Relaxed surfaces of Fe13Ge2 (C2/m)

Miller indices refer to the conventional cell with roughly a = 12.2 Å, b = 4.1 Å, c = 7.5 Å, beta = 105.8°. A slab's termination, or an adsorbate's site, needn't be the most stable one. Unless it was free, the lattice is the bulk crystal's, which may come from another functional.

A (11-1) slab (39 Fe and 6 Ge atoms, net moment 105.1 μB), relaxed in r2SCAN:
45
Lattice="6.4695 0 0 3.203 7.8074 0 0 0 23.6191" pbc="T T F"
Ge 4.405 0.944 7.144
Fe 5.667 7.233 7.058
Fe 6.381 2.442 7.172
Fe 1.73 4.146 7.193
Fe 3.791 5.655 7.191
Fe 3.902 3.19 8.144
Fe 6.486 0.045 8.225
Fe 5.838 4.688 8.191
Fe 1.971 1.561 8.288
Fe 7.704 6.332 8.285
Fe 7.721 3.673 9.432
Fe 3.177 5.191 9.436
Fe 3.905 0.519 9.528
Fe 5.785 2.102 9.463
Ge 5.14 6.769 9.492
Fe 1.253 1.096 10.599
Ge 3.228 2.655 10.605
Fe 5.188 4.226 10.617
Fe 7.117 5.746 10.649
Fe 9.045 7.319 10.644
Fe 3.227 0.053 11.812
Fe 5.175 1.603 11.81
Fe 7.123 3.153 11.807
Fe 2.579 4.758 11.786
Fe 4.505 6.256 11.833
Ge 0.653 0.552 13.014
Fe 2.628 2.111 13.02
Fe 4.508 3.695 12.975
Fe 6.437 5.268 12.97
Fe 8.365 6.788 13.002
Fe 6.445 2.688 14.091
Ge 1.944 4.246 14.127
Fe 4.565 1.104 14.157
Fe 3.907 5.824 14.183
Fe 5.832 7.341 14.187
Fe 1.91 1.646 15.332
Fe 5.849 4.682 15.334
Fe 3.865 3.162 15.394
Fe 7.715 6.326 15.429
Fe 6.448 0.017 15.475
Fe 3.97 0.765 16.448
Fe 3.293 5.359 16.428
Fe 5.354 6.868 16.426
Ge 5.946 2.263 16.475
Fe 7.886 3.782 16.561

A (111) slab (52 Fe and 8 Ge atoms, net moment 138.7 μB), relaxed in r2SCAN with the first 22 atoms held:
60
Lattice="6.4695 0 0 -0.678 8.436 0 0 0 27.0122" pbc="T T F"
Fe 2.543 0.729 11.222
Fe 0.629 2.247 11.435
Fe 5.158 3.822 11.672
Fe 3.242 5.329 11.877
Ge 1.271 6.874 12.084
Fe 0 0 12.31
Ge 4.52 1.562 12.536
Fe 2.55 3.107 12.743
Fe 0.633 4.614 12.948
Fe 5.163 6.189 13.185
Fe 3.248 7.707 13.398
Fe 1.946 0.837 13.614
Fe 0.021 2.421 13.864
Fe 4.476 3.925 14.028
Fe 2.551 5.51 14.278
Fe 0.571 7.075 14.494
Fe 5.804 0.158 14.707
Fe 3.864 1.732 14.944
Fe 1.948 3.239 15.149
Ge -0.023 4.785 15.356
Fe 4.497 6.347 15.582
Ge 2.548 7.909 15.809
Fe 4.429 5.062 7.242
Fe 2.512 6.573 7.433
Fe 0.479 8.153 7.603
Fe 5.749 1.232 7.854
Fe 3.695 2.822 8
Fe 1.882 4.329 8.195
Fe 0.004 5.941 8.42
Fe 4.569 7.388 8.594
Ge 3.303 0.482 8.727
Fe 1.324 2.021 9.023
Ge 5.861 3.627 9.099
Fe 3.845 5.169 9.499
Fe 1.927 6.716 9.693
Fe -0.027 8.268 9.953
Fe 5.205 1.395 10.117
Fe 3.221 2.924 10.367
Fe 1.288 4.495 10.573
Fe 5.765 6.018 10.776
Fe 3.843 7.604 11.013
Fe 1.249 1.025 16.023
Fe 5.79 2.532 16.241
Fe 3.878 4.111 16.458
Fe 1.946 5.633 16.676
Fe -0.03 7.186 16.862
Fe 5.192 0.326 17.139
Fe 3.197 1.833 17.294
Fe 1.281 3.431 17.483
Fe 5.739 5.009 17.91
Fe 3.784 6.539 18.002
Fe 1.827 8.113 18.291
Fe 0.616 1.208 18.463
Ge 5.102 2.708 18.732
Fe 3.186 4.239 18.788
Ge 1.426 5.884 19.19
Fe 5.864 7.309 19.157
Fe 4.614 0.343 19.444
Fe 2.629 1.987 19.599
Fe 0.766 3.558 19.743

A (310) slab (52 Fe and 8 Ge atoms, net moment 140.5 μB), relaxed in r2SCAN:
60
Lattice="7.4081 0 0 1.7223 8.5076 0 0 0 24.9247" pbc="T T F"
Ge 3.718 6.645 7.116
Fe 2.527 0.974 7.18
Fe 3.154 3.864 7.167
Fe 6.283 6.325 7.629
Fe 5.316 0.413 7.706
Fe 5.708 3.07 7.691
Fe 1.146 2.751 8.115
Fe 2.182 8.375 8.149
Fe 1.708 5.596 8.173
Fe 3.846 2.188 8.765
Fe 4.512 4.981 8.797
Fe 5.042 7.891 8.8
Ge 7.146 4.495 9.284
Fe 6.636 1.617 9.375
Fe 7.739 7.298 9.365
Ge 1.916 1.084 9.936
Fe 2.476 3.933 9.901
Fe 3.072 6.781 9.892
Fe 4.66 0.575 10.484
Fe 5.236 3.366 10.51
Fe 5.782 6.224 10.486
Fe 1.174 5.698 11.002
Fe 7.939 2.835 11.056
Fe 1.72 8.491 11.067
Fe 3.342 2.296 11.604
Fe 3.899 5.147 11.582
Fe 4.472 7.929 11.644
Fe 6.042 1.735 12.201
Fe 6.637 4.6 12.172
Ge 7.175 7.406 12.202
Fe 1.366 1.217 12.724
Ge 1.956 4.054 12.723
Fe 2.493 6.86 12.753
Fe 4.066 0.657 13.32
Fe 4.658 3.531 13.281
Fe 5.232 6.313 13.343
Fe 6.877 0.118 13.869
Fe 7.411 2.969 13.858
Fe 7.956 5.762 13.923
Fe 2.748 2.378 14.44
Fe 3.348 5.236 14.439
Fe 3.894 8.094 14.415
Ge 5.492 1.868 14.989
Fe 6.059 4.679 15.033
Fe 6.654 7.527 15.024
Fe 0.772 1.335 15.549
Fe 1.392 4.162 15.56
Ge 1.984 6.966 15.64
Fe 4.089 3.569 16.125
Fe 4.618 6.48 16.127
Fe 3.562 0.764 16.16
Fe 6.262 0.201 16.809
Fe 6.948 3.086 16.776
Fe 7.422 5.864 16.751
Fe 2.092 2.54 17.219
Fe 3.422 8.39 17.234
Fe 2.847 5.135 17.296
Fe 4.881 1.978 17.745
Ge 5.412 4.815 17.808
Fe 5.976 7.596 17.758
